Relaxed surfaces of SbILa4O4 (C2/m)

Miller indices refer to the conventional cell with roughly a = 13.9 Å, b = 4.1 Å, c = 8.3 Å, beta = 108.5°. A slab's termination, or an adsorbate's site, needn't be the most stable one. Unless it was free, the lattice is the bulk crystal's, which may come from another functional.

A (100) slab (4 I, 16 La, 16 O and 4 Sb atoms), relaxed in r2SCAN:
40
Lattice="8.2946 0 0 0 8.3384 0 0 0 28.8389" pbc="T T F"
I 0 4.274 8.007
Sb 4.147 8.264 8.243
La 2.142 2.022 9.876
La 6.152 2.022 9.876
La 2.143 6.335 10.052
La 6.151 6.335 10.052
O 0 2.048 10.927
O 2.126 4.158 11.034
O 6.169 4.158 11.034
O 4.147 2.16 11.082
O 2.018 0.053 11.199
O 6.277 0.053 11.199
O 0 6.304 11.194
O 4.147 6.234 11.358
La 0 4.071 12.159
La 4.147 0.136 12.29
La 0 0.151 12.388
La 4.147 4.069 12.378
Sb 2.054 2.14 14.419
Sb 6.241 2.14 14.419
I 2.051 6.309 14.419
I 6.243 6.309 14.419
La 4.147 0.21 16.461
La 0 4.128 16.451
La 4.147 4.143 16.549
La 0 0.208 16.68
O 4.147 6.384 17.481
O 2.018 4.226 17.64
O 6.277 4.226 17.64
O 0 6.313 17.645
O 2.126 0.121 17.805
O 6.169 0.121 17.805
O 4.147 2.119 17.757
O 0 2.231 17.912
La 2.143 6.283 18.787
La 6.151 6.283 18.787
La 2.142 2.257 18.963
La 6.152 2.257 18.963
Sb 4.147 4.354 20.596
I 0 0.005 20.832

A (001) slab (4 I, 16 La, 16 O and 4 Sb atoms), relaxed in r2SCAN:
40
Lattice="7.2409 0 0 2.3754 7.9472 0 0 0 31.504" pbc="T T F"
I 3.373 7.643 7.89
O 5.969 4.697 8.906
O 4.73 0.76 8.973
La 7.499 6.44 9.247
La 6.317 2.417 9.291
La 3.011 1.241 10.5
La 4.252 5.247 10.475
O 4.693 2.926 10.796
O 5.912 6.893 10.813
Sb 1.212 3.989 11.453
Sb 7.203 0.023 11.982
O 3.683 1.059 12.793
O 4.894 5.039 12.774
La 5.358 2.718 13.033
La 6.575 6.705 13.043
La 2.022 1.54 14.332
La 3.224 5.548 14.298
O 3.694 3.229 14.765
O 4.897 7.19 14.797
I 7.292 4.308 15.579
I 5.914 0.402 15.925
O 2.271 1.481 16.739
O 3.443 5.467 16.707
La 3.943 3.17 17.172
La 5.116 7.109 17.206
La 0.607 1.992 18.471
La 9.007 5.952 18.461
O 2.282 3.651 18.711
O 3.447 7.618 18.73
Sb 6.002 4.687 19.522
Sb 4.753 0.721 20.051
O 1.272 1.784 20.708
O 2.428 5.764 20.691
La 2.954 3.469 21.004
La 4.089 7.41 21.029
La 6.889 2.293 22.213
La 8.082 6.217 22.257
O 1.234 3.95 22.531
O 7.237 0.013 22.598
I 4.967 5.014 23.614

A (310) slab (4 I, 16 La, 16 O and 4 Sb atoms), relaxed in r2SCAN:
40
Lattice="8.3384 0 0 2.1395 9.0694 0 0 0 26.3294" pbc="T T F"
O 8.388 1.127 7.871
O 4.185 0.952 8.147
La 8.457 3.379 8.624
Sb 2.157 6.161 8.627
La 1.966 0.138 8.67
La 6.413 0.246 8.655
La 4.125 3.238 8.739
I 6.285 6.207 8.683
O 6.321 2.517 9.344
O 2.069 2.369 9.443
O 8.376 3.861 10.891
O 4.188 3.688 11.028
La 8.49 6.16 11.534
Sb 8.332 0.004 11.571
La 4.094 6.049 11.628
I 4.155 0.003 11.68
La 6.387 3.015 11.742
La 1.991 2.916 11.783
O 6.298 5.299 12.356
O 2.091 5.167 12.483
O 8.387 6.747 13.847
O 4.18 6.615 13.973
La 8.487 8.999 14.546
I 4.183 2.842 14.649
La 4.091 8.899 14.588
La 6.384 5.865 14.702
Sb 8.344 2.84 14.758
La 1.988 5.755 14.796
O 6.29 8.226 15.301
O 2.102 8.053 15.438
O 6.269 0.476 16.886
O 2.017 0.328 16.985
I 4.193 5.707 17.647
La 6.353 8.676 17.59
La 1.926 2.598 17.674
La 6.372 2.706 17.66
Sb 8.321 5.753 17.702
La 2.021 8.535 17.705
O 4.154 1.893 18.182
O 8.289 1.718 18.459
